Relaxed point defects in Hg2SnSiP4 (I-4)

Each is one defect in a periodic cell, named by the atoms that it adds and removes. Nearby atoms may have rearranged, and its site needn't be the most stable one. Unless it was free, the lattice is the bulk crystal's, which may come from another functional.

One P vacancy (Hg12P23Si6Sn6, charge +3), relaxed in r2SCAN:
47
Lattice="2.8907 -8.6722 -5.5608 2.8907 8.6722 -5.5608 8.6722 -2.8907 5.5608" pbc="T T T"
Hg 5.697 -2.982 -8.414
P 7.413 -1.447 -7.14
P 4.198 1.29 -7.082
P 4.196 -4.471 -7.017
Sn 5.588 -0.397 -5.884
Hg 2.912 8.631 -5.561
Sn 5.721 -5.793 -5.525
Hg 8.646 -2.895 -5.448
P 4.43 -7.358 -4.055
P 7.068 -4.25 -4.058
P 12.862 -4.251 -4.115
P 10.34 -1.607 -4.132
P 4.501 4.166 -4.148
P 4.474 -1.505 -3.993
Si 5.747 -8.678 -2.824
Hg 2.897 -5.767 -2.76
Hg 8.685 -5.796 -2.753
Si 5.8 -2.896 -2.798
Si 11.569 -2.948 -2.812
Hg 2.815 0.09 -2.738
Hg 8.975 -0.222 -2.543
Si 5.527 3.218 -2.47
P 10.285 -9.982 -1.471
P 7.11 -7.456 -1.499
P 4.475 -4.195 -1.484
P 10.224 -4.19 -1.486
P 1.341 -1.595 -1.495
P 7.1 -1.541 -1.511
P 4.457 1.605 -1.451
P 10.246 1.629 -1.503
P 7.16 4.258 -1.5
Hg 6.131 -5.612 -0.233
Sn 8.733 -8.674 -0.022
Hg 11.541 -5.743 0.026
Sn 2.92 -2.867 -0.013
Sn 8.658 -2.874 0.004
Hg 11.495 -0.051 -0.005
Hg 5.812 0.006 0.029
Sn 8.638 2.861 0.002
P 9.981 -7.106 1.502
P 7.349 -4.404 1.546
P 4.177 -1.291 1.462
P 9.94 -1.304 1.496
P 7.356 1.328 1.507
Si 8.69 -5.765 2.753
Hg 5.787 -2.75 2.77
Si 8.661 0.015 2.795

One P vacancy (Hg12P23Si6Sn6, charge -3), loosely relaxed in r2SCAN:
47
Lattice="2.8907 -8.6722 -5.5608 2.8907 8.6722 -5.5608 8.6722 -2.8907 5.5608" pbc="T T T"
Hg 5.808 -0.01 -11.08
Si 8.684 -0.071 -8.35
Hg 5.885 -2.899 -8.336
Hg 5.745 2.928 -8.192
P 4.196 -4.463 -7.061
P 7.247 -1.179 -7.044
P 4.169 1.254 -7.043
Hg 8.573 -2.832 -5.679
Hg 2.909 2.924 -5.594
Sn 5.801 5.699 -5.581
Sn 5.711 -5.798 -5.527
Hg 2.93 -2.802 -5.543
Sn 5.968 0.466 -5.288
Hg 8.486 2.236 -5.019
P 10.268 -1.591 -4.18
P 7.037 -4.196 -4.088
P 12.838 -4.225 -4.061
P 4.579 -1.522 -4.089
P 4.553 4.138 -4.056
P 4.461 -7.356 -3.993
Hg 8.738 0.199 -2.999
Si 5.893 2.618 -2.88
Hg 8.629 -5.764 -2.776
Si 5.736 -2.916 -2.759
Si 11.542 -2.846 -2.835
Hg 8.658 5.662 -2.787
Hg 2.978 -0.032 -2.732
P 7.125 -1.496 -1.623
P 10.264 -10.015 -1.536
P 7.101 -7.393 -1.528
P 10.223 -4.153 -1.525
P 1.347 -1.603 -1.49
P 10.247 1.669 -1.496
P 6.996 4.161 -1.503
P 4.409 1.648 -1.446
P 4.588 -4.308 -1.336
Sn 8.698 -8.678 -0.069
Sn 8.643 -2.823 -0.062
Hg 5.763 0.003 -0.038
Sn 8.633 2.958 -0.033
P 7.361 -4.498 1.366
P 9.975 -7.09 1.474
P 4.196 -1.371 1.451
P 9.985 -1.327 1.486
P 7.389 1.333 1.466
Si 8.677 -5.731 2.73
Si 8.684 -0.002 2.751

One P vacancy (Hg12P23Si6Sn6, charge +1), relaxed in r2SCAN:
47
Lattice="2.8907 -8.6722 -5.5608 2.8907 8.6722 -5.5608 8.6722 -2.8907 5.5608" pbc="T T T"
Si 8.618 -0.052 -8.359
Hg 5.72 -2.851 -8.285
Hg 5.692 2.859 -8.329
P 4.202 -4.503 -7.048
P 7.274 -1.262 -7.034
P 4.279 1.237 -6.984
Sn 5.753 -5.804 -5.564
Sn 5.757 5.769 -5.588
Hg 2.952 -2.835 -5.543
Hg 8.568 -2.782 -5.534
Sn 6.074 0.314 -5.298
P 4.609 -1.515 -4.157
P 4.46 -7.351 -4.062
P 7.075 -4.249 -4.081
P 12.852 -4.23 -4.098
P 10.335 -1.638 -4.103
P 4.428 4.198 -4.109
Hg 2.932 -0.096 -2.86
Hg 8.694 -5.787 -2.788
Si 5.761 -2.892 -2.827
Hg 8.615 5.824 -2.753
Si 11.606 -2.923 -2.73
Hg 8.905 -0.221 -2.573
Si 5.597 3.038 -2.65
P 10.25 -10.007 -1.495
P 7.133 -7.471 -1.534
P 4.429 -4.213 -1.525
P 10.226 -4.205 -1.477
P 1.312 -1.604 -1.525
P 7.068 -1.574 -1.502
P 4.428 1.548 -1.509
P 10.21 1.616 -1.511
P 7.047 4.214 -1.485
Hg 6.055 -5.664 -0.261
Hg 11.532 -0.087 -0.055
Sn 8.713 -8.695 -0.006
Sn 8.648 -2.891 -0.001
Hg 0.03 -0.025 0.001
Hg 5.758 0.006 0.025
Sn 8.624 2.89 -0.004
P 9.976 -7.086 1.455
P 7.317 -4.444 1.516
P 9.962 -1.356 1.498
P 4.151 -1.337 1.463
P 7.369 1.302 1.486
Si 8.661 -5.797 2.738
Si 8.668 -0.029 2.773

One P vacancy (Hg12P23Si6Sn6, charge -1), relaxed in r2SCAN:
47
Lattice="2.8907 -8.6722 -5.5608 2.8907 8.6722 -5.5608 8.6722 -2.8907 5.5608" pbc="T T T"
Hg 5.788 -0.039 -11.082
Hg 5.82 -2.991 -8.4
Si 8.61 -0.097 -8.378
Hg 5.653 2.815 -8.287
P 7.228 -1.281 -7.109
P 4.177 -4.484 -7.048
P 4.171 1.232 -6.968
Sn 5.743 -5.811 -5.578
Hg 8.518 -2.807 -5.605
Sn 11.584 -0.024 -5.555
Sn 5.738 5.728 -5.563
Hg 2.965 -2.809 -5.526
Hg 2.878 2.892 -5.538
Sn 6.105 0.364 -5.417
P 4.619 -1.464 -4.155
P 7.038 -4.231 -4.076
P 10.281 -1.636 -4.123
P 4.561 4.108 -4.053
P 4.456 -7.355 -4.04
P 12.844 -4.246 -4.04
Hg 8.672 -5.782 -2.807
Si 5.746 -2.871 -2.834
Si 11.559 -2.902 -2.758
Hg 3.005 -0.028 -2.764
Si 6.001 2.714 -2.847
Hg 8.558 5.778 -2.657
Hg 8.914 -0.166 -2.573
P 10.237 -10.005 -1.485
P 7.115 -7.488 -1.542
P 4.421 -4.197 -1.532
P 10.202 -4.194 -1.475
P 1.327 -1.593 -1.516
P 7.066 -1.558 -1.506
P 4.469 1.659 -1.509
P 10.211 1.659 -1.468
P 6.982 4.229 -1.418
Hg 6.049 -5.661 -0.257
Sn 8.636 -2.868 0.007
Hg 5.703 0.043 -0.023
Sn 8.595 2.963 0
P 9.97 -7.078 1.464
P 7.318 -4.431 1.527
P 4.169 -1.355 1.45
P 9.951 -1.342 1.524
P 7.363 1.306 1.468
Si 8.664 -5.782 2.751
Si 8.649 -0.011 2.783

One P vacancy (Hg12P23Si6Sn6, charge -2, atomic moments summing to 0.6 μB), loosely relaxed in r2SCAN:
47
Lattice="2.8907 -8.6722 -5.5608 2.8907 8.6722 -5.5608 8.6722 -2.8907 5.5608" pbc="T T T"
Hg 5.79 -2.938 -8.416
P 7.281 -1.302 -7.165
P 4.211 -4.476 -7.077
P 4.218 1.257 -7.101
Hg 2.921 -8.627 -5.563
Sn 5.81 -5.799 -5.622
Hg 8.513 -2.809 -5.583
Hg 2.96 2.86 -5.59
Hg 2.883 -2.875 -5.547
Sn 5.969 0.191 -5.523
Hg 8.031 2.107 -4.423
P 10.327 -1.632 -4.194
P 4.551 -1.547 -4.162
P 4.518 -7.333 -4.07
P 7.049 -4.222 -4.074
P 12.872 -4.226 -4.115
P 4.569 4.226 -4.134
Si 5.809 -8.702 -2.794
Si 5.729 -2.895 -2.803
Si 11.573 -2.905 -2.827
Hg 2.985 0.011 -2.846
Si 5.975 2.97 -2.844
Hg 8.979 -0.155 -2.654
Hg 8.522 -5.82 -2.631
Hg 2.982 -5.72 -2.648
P 1.323 -1.538 -1.562
P 7.105 -1.529 -1.566
P 4.547 1.676 -1.609
P 10.241 -9.96 -1.549
P 10.221 -4.179 -1.52
P 10.269 1.67 -1.468
P 7.082 4.339 -1.435
P 6.901 -7.331 -1.325
P 4.62 -4.232 -1.339
Sn 8.662 -8.624 -0.074
Sn 2.921 -2.866 -0.1
Sn 8.62 -2.894 -0.028
Hg 5.771 0.071 -0.041
Sn 8.613 2.944 -0.02
P 7.27 -4.61 1.298
P 4.22 -1.314 1.436
P 9.969 -7.122 1.503
P 9.958 -1.307 1.451
P 7.346 1.377 1.511
Si 8.654 -5.727 2.694
Hg 5.859 -2.957 2.688
Si 8.675 0.019 2.732

One P vacancy (Hg12P23Si6Sn6, charge -4, atomic moments summing to 0.5 μB), relaxed in r2SCAN:
47
Lattice="2.8907 -8.6722 -5.5608 2.8907 8.6722 -5.5608 8.6722 -2.8907 5.5608" pbc="T T T"
Hg 5.805 -0.016 -11.067
Hg 5.889 -2.86 -8.296
Si 8.69 -0.081 -8.341
Hg 5.706 2.855 -8.162
P 4.198 -4.468 -7.061
P 7.269 -1.159 -7.013
P 4.242 1.137 -6.976
Hg 8.627 -2.829 -5.68
Hg 2.953 2.884 -5.662
Sn 5.796 5.715 -5.583
Sn 5.738 -5.808 -5.55
Hg 2.924 -2.811 -5.52
Sn 6.132 0.518 -5.069
Hg 8.403 2.493 -5.096
P 7.027 -4.186 -4.096
P 12.84 -4.249 -4.069
P 10.273 -1.594 -4.128
P 4.579 -1.512 -4.102
P 4.514 4.184 -4.067
P 4.484 -7.36 -4.003
Hg 8.48 0.248 -3.167
Si 5.908 2.671 -2.981
Hg 8.594 -5.763 -2.754
Si 5.709 -2.908 -2.77
Si 11.566 -2.854 -2.831
Hg 2.975 -0.019 -2.751
Hg 8.668 5.684 -2.769
P 7.125 -1.554 -1.594
P 10.206 1.577 -1.554
P 10.267 -9.997 -1.52
P 7.08 -7.395 -1.483
P 10.23 -4.171 -1.53
P 1.341 -1.603 -1.491
P 4.45 1.665 -1.496
P 7.019 4.146 -1.52
P 4.54 -4.292 -1.39
Hg 5.782 0.014 -0.069
Sn 8.662 2.917 -0.061
Sn 8.675 -8.698 -0.031
Sn 8.644 -2.861 -0.046
P 7.393 -4.509 1.422
P 4.216 -1.359 1.442
P 9.982 -7.12 1.491
P 9.981 -1.32 1.469
P 7.384 1.34 1.474
Si 8.685 -0.002 2.746
Si 8.675 -5.784 2.767

One Hg vacancy (Hg11P24Si6Sn6, charge -2), relaxed in r2SCAN:
47
Lattice="2.8907 -8.6722 -5.5608 2.8907 8.6722 -5.5608 8.6722 -2.8907 5.5608" pbc="T T T"
Hg 5.784 -2.9 -8.328
P 4.34 1.348 -7.264
P 7.376 -1.319 -7.057
P 4.211 -4.485 -7.019
Sn 5.749 0.029 -5.656
Hg 3.019 2.782 -5.667
Sn 5.748 -5.826 -5.505
Hg 8.686 -2.902 -5.539
Hg 2.985 -8.583 -5.411
Hg 2.822 -3.004 -5.4
P 7.075 -4.21 -4.069
P 12.837 -4.219 -4.069
P 10.283 -1.586 -4.068
P 4.513 -1.546 -4.101
P 7.063 1.571 -4.111
P 4.494 4.219 -4.108
P 4.451 -7.222 -3.864
Si 5.783 -8.682 -2.824
Si 5.769 -2.89 -2.771
Hg 2.885 -0.014 -2.772
Hg 8.7 0.038 -2.802
Si 5.774 2.886 -2.808
Hg 8.643 -5.776 -2.714
Si 11.566 -2.907 -2.737
P 4.321 -4.252 -1.737
P 10.262 -9.962 -1.452
P 7.087 -7.401 -1.456
P 1.272 -1.555 -1.468
P 7.125 -1.574 -1.512
P 4.455 1.6 -1.485
P 10.256 1.604 -1.479
P 7.106 4.184 -1.505
P 10.261 -4.225 -1.436
Hg 5.66 -5.674 -0.13
Sn 2.922 -2.93 -0.115
Sn 8.673 -2.885 -0.012
Hg 5.79 -0.011 0.01
Sn 8.667 2.884 -0.009
Sn 8.712 -8.621 0.065
P 7.34 -4.453 1.443
P 4.178 -1.363 1.457
P 9.98 -1.299 1.459
P 7.374 1.331 1.509
P 10.009 -7.215 1.712
Si 8.656 -5.768 2.739
Hg 5.814 -2.859 2.783
Si 8.682 -0.003 2.786

One Si vacancy (Hg12P24Si5Sn6, charge -4), relaxed in r2SCAN:
47
Lattice="2.8907 -8.6722 -5.5608 2.8907 8.6722 -5.5608 8.6722 -2.8907 5.5608" pbc="T T T"
Hg 5.779 -0.017 -11.097
Hg 5.892 -2.978 -8.539
Si 8.669 -0.044 -8.347
Hg 5.762 2.896 -8.218
P 4.236 -4.5 -7.067
P 7.383 -1.36 -7.068
P 4.217 1.26 -6.956
Hg 8.842 -3.031 -5.663
Sn 5.795 -5.892 -5.599
Hg 2.943 -2.896 -5.559
Sn 11.546 -0.005 -5.569
Sn 5.924 -0.007 -5.528
Hg 2.993 3.065 -5.463
Sn 5.66 5.791 -5.542
Hg 8.54 2.728 -5.432
P 7.044 -4.216 -4.117
P 10.276 -1.587 -4.053
P 4.499 -1.549 -4.069
P 4.448 -7.351 -4.01
P 12.862 -4.234 -4.028
P 4.68 4.151 -3.984
P 6.886 1.616 -3.93
Hg 8.578 0.055 -2.962
Hg 8.679 -5.76 -2.851
Si 5.759 -2.921 -2.792
Si 11.603 -2.878 -2.757
Hg 2.996 0.116 -2.593
Hg 8.59 5.693 -2.566
P 1.306 -1.547 -1.574
P 4.549 1.796 -1.605
P 7.015 3.982 -1.637
P 10.241 -9.951 -1.507
P 7.099 -7.367 -1.507
P 10.238 -4.163 -1.483
P 7.062 -1.597 -1.495
P 10.226 1.589 -1.522
P 4.444 -4.157 -1.432
Hg 5.601 0.102 -0.085
Sn 8.651 2.976 -0.073
Sn 8.636 -2.862 0
P 7.382 1.332 1.428
P 9.967 -7.108 1.488
P 7.346 -4.466 1.456
P 4.188 -1.347 1.487
P 9.964 -1.288 1.467
Si 8.636 -5.774 2.748
Si 8.666 0.029 2.742

One Si vacancy (Hg12P24Si5Sn6, charge -3, atomic moments summing to 0.6 μB), relaxed in r2SCAN:
47
Lattice="2.8907 -8.6722 -5.5608 2.8907 8.6722 -5.5608 8.6722 -2.8907 5.5608" pbc="T T T"
Hg 5.78 -0.018 -11.098
Hg 5.901 -3.01 -8.392
Si 8.661 -0.045 -8.355
Hg 5.765 2.905 -8.242
P 4.228 -4.512 -7.048
P 7.387 -1.345 -7.035
P 4.197 1.274 -6.996
Hg 8.841 -3.032 -5.652
Sn 5.799 -5.899 -5.587
Hg 2.938 -2.868 -5.562
Sn 11.553 -0.006 -5.571
Sn 5.715 5.756 -5.56
Sn 5.876 0.031 -5.54
Hg 8.571 2.734 -5.465
Hg 2.938 3.013 -5.493
P 7.053 -4.219 -4.125
P 10.257 -1.568 -4.059
P 4.495 -1.531 -4.073
P 4.443 -7.354 -4.014
P 12.896 -4.247 -4.017
P 6.868 1.708 -3.969
P 4.659 4.087 -4.048
Hg 8.677 -5.773 -2.858
Hg 8.572 0.085 -2.853
Si 5.773 -2.905 -2.822
Si 11.59 -2.884 -2.78
Hg 2.981 0.106 -2.571
Hg 8.613 5.695 -2.564
P 4.536 1.79 -1.602
P 7.041 3.997 -1.626
P 10.249 -9.955 -1.505
P 7.103 -7.376 -1.513
P 4.478 -4.166 -1.468
P 10.233 -4.169 -1.503
P 1.312 -1.573 -1.543
P 7.053 -1.573 -1.501
P 10.219 1.615 -1.515
Hg 5.582 0.091 -0.077
Sn 8.644 -2.861 -0.017
Sn 8.646 2.989 -0.043
P 7.354 -4.459 1.45
P 7.38 1.32 1.421
P 9.976 -7.103 1.476
P 4.187 -1.363 1.499
P 9.962 -1.308 1.474
Si 8.651 -5.771 2.738
Si 8.665 0.024 2.74

One Sn vacancy (Hg12P24Si6Sn5, charge -4), relaxed in r2SCAN:
47
Lattice="2.8907 -8.6722 -5.5608 2.8907 8.6722 -5.5608 8.6722 -2.8907 5.5608" pbc="T T T"
Hg 5.805 -0.017 -11.061
Si 8.674 -0.09 -8.346
Hg 5.943 -2.73 -8.2
Hg 5.655 2.732 -8.144
P 4.224 -4.455 -7.071
P 7.215 -0.966 -6.933
P 4.335 0.998 -6.883
Hg 8.519 -2.71 -5.692
Hg 3.009 2.747 -5.67
Sn 5.788 -5.783 -5.59
Sn 11.539 0.018 -5.563
Sn 5.785 5.734 -5.592
Hg 3.033 -2.807 -5.382
Hg 8.523 2.738 -5.397
P 4.79 -1.437 -4.237
P 6.753 1.411 -4.228
P 4.539 -7.344 -4.062
P 7.061 -4.199 -4.09
P 10.209 -1.53 -4.09
P 4.464 4.229 -4.057
P 12.808 -4.179 -4.033
Hg 3.077 -0.139 -2.915
Hg 8.528 0.156 -2.938
Si 5.682 -2.897 -2.828
Si 11.552 -2.773 -2.753
Si 5.848 2.879 -2.839
Si 11.56 2.87 -2.775
Hg 8.674 5.754 -2.771
Hg 8.659 -5.731 -2.733
P 10.25 -9.961 -1.481
P 7.091 -7.371 -1.509
P 4.462 -4.26 -1.489
P 10.275 -4.183 -1.473
P 1.342 -1.582 -1.513
P 7.108 -1.643 -1.538
P 4.476 1.621 -1.517
P 10.233 1.577 -1.482
P 7.059 4.224 -1.453
Hg 5.83 0.001 -0.063
Sn 8.661 -2.9 -0.017
Sn 8.682 2.933 -0.01
P 4.222 -1.343 1.43
P 9.981 -7.115 1.508
P 7.371 -4.505 1.469
P 9.969 -1.355 1.505
P 7.393 1.337 1.488
Si 8.697 -0.004 2.771

One Sn vacancy (Hg12P24Si6Sn5, charge -3, atomic moments summing to 0.5 μB), loosely relaxed in r2SCAN:
47
Lattice="2.8907 -8.6722 -5.5608 2.8907 8.6722 -5.5608 8.6722 -2.8907 5.5608" pbc="T T T"
Hg 5.812 -0.012 -11.08
Si 8.673 -0.053 -8.37
Hg 5.884 -2.79 -8.248
Hg 5.67 2.772 -8.181
P 4.213 -4.459 -7.059
P 7.207 -1.037 -7.017
P 4.346 1.04 -6.923
Sn 5.796 -5.772 -5.591
Hg 8.517 -2.71 -5.646
Hg 3 2.763 -5.617
Hg 3.031 -2.81 -5.374
Hg 8.518 2.719 -5.409
P 4.776 -1.419 -4.227
P 6.747 1.418 -4.207
P 4.523 -7.324 -4.075
P 7.067 -4.19 -4.08
P 12.824 -4.192 -4.06
P 10.23 -1.517 -4.07
P 4.482 4.224 -4.059
Hg 3.068 -0.13 -2.902
Hg 8.522 0.152 -2.921
Si 5.695 -2.882 -2.817
Si 11.563 -2.819 -2.763
Si 5.837 2.882 -2.809
Si 11.56 2.868 -2.764
Hg 8.688 5.76 -2.783
Hg 8.664 -5.731 -2.731
P 10.255 -9.965 -1.489
P 7.091 -7.362 -1.505
P 4.467 -4.248 -1.485
P 10.278 -4.192 -1.466
P 1.343 -1.584 -1.511
P 7.111 -1.635 -1.522
P 4.475 1.614 -1.503
P 10.233 1.558 -1.481
P 7.067 4.248 -1.457
Sn 8.661 -8.655 -0.009
Sn 2.898 -2.927 -0.03
Sn 8.659 -2.912 -0.01
Hg 5.831 0.001 -0.047
Sn 8.67 2.92 -0.009
P 4.216 -1.342 1.443
P 9.98 -7.106 1.503
P 7.363 -4.52 1.471
P 9.972 -1.367 1.506
P 7.388 1.335 1.495
Si 8.699 -0.005 2.767

One interstitial P atom (Hg12P25Si6Sn6, charge +1), loosely relaxed in r2SCAN:
49
Lattice="2.8907 -8.6722 -5.5608 2.8907 8.6722 -5.5608 8.6722 -2.8907 5.5608" pbc="T T T"
Hg 5.76 -0.264 -10.908
P 4.606 -3.429 -8.839
Hg 5.758 2.864 -8.353
Hg 6.857 -2.81 -8.132
P 3.806 -4.449 -7.098
P 4.169 1.355 -7.002
P 7.715 -1.038 -6.82
Sn 5.678 -5.707 -5.721
Sn 5.758 0.012 -5.609
Hg 8.825 -3.096 -5.413
P 4.454 -7.324 -4.152
P 7.008 -4.238 -4.152
P 4.722 4.103 -4.232
P 10.283 -1.567 -4.074
P 4.46 -1.528 -4.1
P 7.131 1.484 -4.112
P 12.58 -4.321 -3.962
Si 5.864 -8.547 -2.865
Si 5.765 -2.886 -2.862
Si 5.853 2.802 -2.861
Hg 8.709 -5.73 -2.826
Hg 2.785 -0.007 -2.776
Hg 8.69 -0.036 -2.816
Si 11.499 2.87 -2.804
Hg 8.614 5.8 -2.792
Si 11.482 -2.824 -2.665
P 7.175 -7.281 -1.552
P 4.499 -4.224 -1.588
P 4.373 1.631 -1.607
P 7.087 4.143 -1.566
P 10.134 -4.139 -1.466
P 1.277 -1.629 -1.489
P 7.045 -1.566 -1.549
P 10.22 1.555 -1.508
P 10.195 -10.129 -1.394
Sn 8.643 -8.678 -0.06
Sn 2.988 -2.893 -0.133
Hg 5.648 0.009 -0.138
Sn 8.552 2.772 -0.073
Hg 5.781 -5.804 -0.024
Sn 8.545 -2.865 -0.013
Hg 11.395 -5.64 0.143
Hg 11.471 0.074 0.127
P 4.182 -1.308 1.435
P 7.209 1.257 1.428
P 9.904 -7.139 1.497
P 7.315 -4.459 1.488
P 9.855 -1.335 1.486
Si 8.435 -0.124 2.748

One interstitial P atom (Hg12P25Si6Sn6, charge +3), loosely relaxed in r2SCAN:
49
Lattice="2.8907 -8.6722 -5.5608 2.8907 8.6722 -5.5608 8.6722 -2.8907 5.5608" pbc="T T T"
Hg 6.879 -2.791 -8.396
Hg 5.785 2.867 -8.345
P 4.126 1.376 -7.064
P 3.887 -4.539 -6.942
P 7.498 -1.043 -6.916
Sn 5.781 -5.715 -5.627
Sn 5.65 0.061 -5.59
Hg 8.681 -2.892 -5.47
Hg 2.967 8.379 -5.324
P 4.549 4.062 -4.315
P 7.08 1.538 -4.154
P 4.485 -7.316 -4.126
P 7.09 -4.22 -4.101
P 4.497 -1.567 -4.079
P 10.246 -1.538 -4.085
P 12.604 -4.308 -4.025
P 10.676 -7.076 -3.768
P 12.781 -6.493 -3.401
Hg 8.622 -0.008 -2.858
Si 5.799 2.85 -2.901
Si 5.854 -8.553 -2.837
Si 5.812 -2.892 -2.814
Hg 2.875 -0.069 -2.755
Hg 8.665 -5.678 -2.685
Si 11.447 -2.837 -2.722
P 4.534 -4.25 -1.567
P 10.182 1.579 -1.585
P 4.404 1.661 -1.587
P 6.952 4.292 -1.639
P 7.206 -7.337 -1.528
P 1.324 -1.642 -1.48
P 7.099 -1.553 -1.506
P 10.176 -4.127 -1.423
P 10.21 -10.208 -1.309
Hg 5.459 -0.121 -0.264
Sn 8.512 2.932 -0.333
Sn 2.997 -2.937 -0.13
Sn 8.683 -8.69 -0.015
Hg 5.825 -5.821 -0.031
Sn 8.577 -2.88 0.033
Hg 11.301 -0.012 -0.009
Hg 11.412 -5.63 0.163
P 9.951 -7.142 1.507
P 7.34 -4.489 1.487
P 9.934 -1.423 1.549
P 4.199 -1.333 1.498
Si 8.659 -5.803 2.748
Hg 5.812 -2.893 2.753
Si 8.561 -0.289 2.901

One interstitial P atom (Hg12P25Si6Sn6, charge -1), loosely relaxed in r2SCAN:
49
Lattice="2.8907 -8.6722 -5.5608 2.8907 8.6722 -5.5608 8.6722 -2.8907 5.5608" pbc="T T T"
Hg 5.783 -2.864 -8.436
Si 8.687 0.068 -8.26
P 4.295 1.323 -7.159
P 4.283 -4.526 -7.09
P 7.32 -1.274 -7.071
Hg 3.099 3.069 -5.798
Hg 8.086 3.1 -5.667
Sn 5.822 -5.771 -5.572
Hg 8.729 -2.817 -5.646
Sn 5.753 0.021 -5.592
Hg 14.311 -2.891 -5.489
Sn 11.169 0.271 -5.384
P 4.549 -7.427 -4.169
P 12.761 -4.251 -4.109
P 7.061 -4.124 -4.118
P 4.457 -1.529 -4.119
P 4.538 4.297 -4.13
P 10.168 -1.547 -3.983
P 7.005 1.572 -4.025
P 10.057 -7.576 -3.565
Hg 8.739 5.009 -3.001
Hg 3.006 -5.84 -2.93
Si 11.583 -2.865 -2.814
Si 5.761 -2.825 -2.817
Hg 2.82 0.008 -2.795
Si 5.7 2.913 -2.777
Hg 8.526 -5.58 -2.627
Hg 8.651 0.088 -2.615
P 9.023 -9.05 -2.069
P 4.222 -3.939 -1.621
P 10.285 -4.131 -1.487
P 1.265 -1.548 -1.516
P 7.062 -1.538 -1.453
P 4.445 1.556 -1.477
P 10.273 1.717 -1.546
P 6.784 -7.073 -1.375
P 7.072 4.103 -1.427
Hg 11.589 -5.829 -0.086
Sn 8.724 -2.805 -0.022
Sn 2.942 -2.534 0.119
Hg 5.714 -0.003 0.093
Sn 8.538 2.636 0.125
P 7.541 -4.715 1.106
P 10.222 -1.222 1.235
P 10.027 -7.15 1.449
P 4.549 -1.242 2.05
Si 8.756 -5.77 2.686
Si 8.923 -0.152 2.679
P 7.712 -1.803 3.536

One interstitial P atom (Hg12P25Si6Sn6, charge -3), loosely relaxed in r2SCAN:
49
Lattice="2.8907 -8.6722 -5.5608 2.8907 8.6722 -5.5608 8.6722 -2.8907 5.5608" pbc="T T T"
Hg 5.898 -3.022 -8.378
P 4.214 -4.532 -7.117
P 7.437 -1.373 -7.075
P 4.335 1.286 -7.094
Sn 5.355 5.929 -5.659
Sn 5.743 -5.788 -5.571
Hg 14.307 -2.925 -5.582
Sn 5.94 -0.009 -5.619
Hg 8.324 3.062 -5.602
Hg 8.807 -2.961 -5.54
Hg 3.125 2.586 -5.31
P 4.542 -1.585 -4.228
P 4.427 -7.365 -4.099
P 7 -4.133 -4.109
P 10.343 -1.543 -4.055
P 12.888 -4.318 -4.043
P 7.145 1.53 -3.99
P 4.646 4.048 -3.958
P 10.058 -7.165 -3.737
Hg 2.856 -5.632 -2.869
Hg 3.558 0.247 -2.906
Si 5.78 -8.685 -2.824
Si 11.639 -2.909 -2.807
Si 5.748 -2.819 -2.796
Hg 8.416 -5.628 -2.666
Hg 8.936 0.157 -2.642
Si 5.891 2.835 -2.619
P 1.171 -1.126 -1.948
P 4.288 -3.982 -1.558
P 7.093 -1.487 -1.557
P 10.552 1.847 -1.562
P 10.162 -9.9 -1.524
P 10.22 -4.054 -1.505
P 6.881 -7.316 -1.419
P 7.278 4.114 -1.402
P 4.682 1.616 -1.196
Hg 11.53 -5.775 -0.167
Sn 8.585 -8.593 -0.085
Sn 8.782 -2.614 0.015
Sn 8.736 2.614 0.1
Hg 5.891 -0.103 0.31
P 9.37 -0.034 0.488
P 7.251 -4.328 1.154
P 9.887 -6.978 1.346
P 4.089 -1.412 1.49
P 9.793 -2.235 2.349
Si 8.565 -5.514 2.481
Si 8.676 -0.055 2.658
Hg 5.807 -2.929 2.754

One interstitial P atom (Hg12P25Si6Sn6, charge +2, atomic moments summing to 0.5 μB), loosely relaxed in r2SCAN:
49
Lattice="2.8907 -8.6722 -5.5608 2.8907 8.6722 -5.5608 8.6722 -2.8907 5.5608" pbc="T T T"
Hg 5.786 -0.169 -10.982
Hg 6.954 -2.825 -8.204
P 3.887 -4.418 -7.132
P 4.195 1.338 -7.033
P 7.65 -1.034 -6.821
Sn 5.72 -5.71 -5.702
Sn 5.721 0.012 -5.562
Hg 8.676 2.863 -5.557
Hg 8.812 -3.067 -5.402
P 4.67 4.029 -4.239
P 4.441 -7.286 -4.143
P 7.01 -4.225 -4.128
P 10.289 -1.564 -4.064
P 4.432 -1.548 -4.082
P 7.112 1.499 -4.092
P 12.636 -4.289 -3.984
Si 5.833 -8.529 -2.852
Hg 2.863 -5.76 -2.792
Hg 8.692 -5.734 -2.818
Si 5.745 -2.89 -2.837
Hg 8.67 -0.056 -2.784
Hg 2.786 -0.017 -2.768
Si 5.843 2.789 -2.807
Si 11.506 2.872 -2.816
Si 11.479 -2.841 -2.667
P 4.379 1.597 -1.571
P 7.156 -7.281 -1.54
P 4.489 -4.232 -1.545
P 10.135 -4.154 -1.468
P 1.268 -1.63 -1.488
P 7.033 -1.571 -1.528
P 10.225 1.543 -1.531
P 7.085 4.163 -1.546
P 10.2 -10.081 -1.409
Sn 8.636 -8.668 -0.051
Sn 2.952 -2.897 -0.115
Hg 5.65 -0.017 -0.082
Sn 8.57 2.771 -0.09
Sn 8.549 -2.878 -0.011
Hg 11.448 -0.032 0.036
Hg 11.419 -5.668 0.104
P 7.222 1.273 1.43
P 9.911 -7.129 1.482
P 7.309 -4.456 1.497
P 4.141 -1.317 1.468
P 9.861 -1.349 1.49
P 10.4 2.352 2.17
Si 8.463 -0.099 2.732
Hg 5.733 -2.857 2.766
